Relaxed structures from a DFT study of Ti on Mo's site beside an adatom of H in free-standing monolayer 2H-MoSe2

They can include metastable forms and reference structures, such as a clean host or a free molecule. Learned potentials proposed many of the starting structures, and made any amorphous part.

A slab (HMo35Se72Ti, charge -1), relaxed in rev-vdW-DF2:
109
Lattice="19.8217 0 0 -9.9108 17.1661 0 0 0 19" pbc="T T F"
Se 6.602 1.905 7.741
Se 9.91 1.905 7.728
Se 13.218 1.904 7.73
Se 16.528 1.902 7.748
Se -1.65 4.774 7.733
Se 1.654 4.771 7.74
Se 4.952 4.764 7.74
Se 8.258 4.767 7.731
Se 11.564 4.767 7.727
Se 14.871 4.766 7.73
Se -3.302 7.633 7.725
Se 0 7.632 7.729
Se 3.303 7.632 7.729
Se 6.606 7.63 7.731
Se 9.911 7.631 7.731
Se 13.216 7.631 7.728
Se -4.954 10.492 7.73
Se -1.652 10.493 7.726
Se 1.65 10.492 7.726
Se 4.953 10.49 7.729
Se 8.261 10.495 7.74
Se 11.562 10.495 7.741
Se 6.606 13.348 7.741
Se -6.61 13.352 7.749
Se -3.309 13.354 7.738
Se -0.003 13.351 7.727
Se 3.302 13.35 7.73
Se -4.959 16.214 7.75
Se -1.653 16.21 7.73
Se 1.649 16.209 7.725
Se 4.952 16.208 7.733
Se 0.003 1.909 7.769
Se 3.296 1.9 7.766
Se 9.914 13.361 7.767
Se -8.253 16.207 7.794
Se 8.259 16.208 7.77
Mo 3.34 0.004 9.447
Ti 19.819 0.001 9.443
Mo -1.666 2.891 9.419
Mo 1.667 2.888 9.429
Mo 4.96 2.863 9.42
Mo 8.262 2.86 9.403
Mo 11.563 2.859 9.398
Mo 14.865 2.862 9.405
Mo -3.303 5.734 9.401
Mo 0 5.734 9.408
Mo 3.304 5.735 9.408
Mo 6.608 5.723 9.404
Mo 9.912 5.721 9.4
Mo 13.216 5.722 9.398
Mo -4.951 8.583 9.4
Mo -1.652 8.589 9.399
Mo 1.651 8.589 9.401
Mo 4.952 8.585 9.402
Mo 8.258 8.581 9.404
Mo 11.565 8.581 9.404
Mo -6.596 11.434 9.413
Mo -3.3 11.442 9.404
Mo -0.001 11.445 9.399
Mo 3.298 11.442 9.401
Mo 6.596 11.437 9.409
Mo 9.911 11.439 9.421
Mo -4.95 14.302 9.42
Mo -1.648 14.303 9.404
Mo 1.647 14.302 9.4
Mo 4.946 14.3 9.409
Mo 8.242 14.278 9.431
Mo 11.579 14.269 9.447
Mo -3.29 17.161 9.413
Mo 0.001 17.162 9.4
Mo 3.293 17.159 9.402
Mo 6.575 17.163 9.42
Se 3.313 1.926 11.104
Se 6.618 1.908 11.082
Se 9.915 1.905 11.071
Se 13.212 1.905 11.072
Se 16.511 1.912 11.084
Se -0.007 1.978 11.102
Se -1.659 4.793 11.084
Se 1.656 4.796 11.089
Se 4.958 4.778 11.08
Se 8.262 4.769 11.073
Se 11.565 4.767 11.069
Se 14.867 4.772 11.071
Se -3.302 7.635 11.073
Se -0.001 7.64 11.075
Se 3.302 7.639 11.077
Se 6.605 7.63 11.074
Se 9.912 7.626 11.073
Se 13.219 7.626 11.071
Se -4.944 10.48 11.079
Se -1.648 10.491 11.074
Se 1.648 10.492 11.073
Se 4.946 10.487 11.077
Se 8.252 10.482 11.081
Se 11.568 10.479 11.082
Se -6.581 13.316 11.104
Se -3.292 13.345 11.081
Se 0.001 13.348 11.074
Se 3.294 13.347 11.075
Se 6.585 13.333 11.091
Se 9.9 13.334 11.104
Se -4.914 16.207 11.103
Se -1.638 16.208 11.079
Se 1.647 16.208 11.074
Se 4.93 16.207 11.085
Se 8.191 16.181 11.106
Se -8.119 16.131 11.184
H -9.585 16.933 11.275
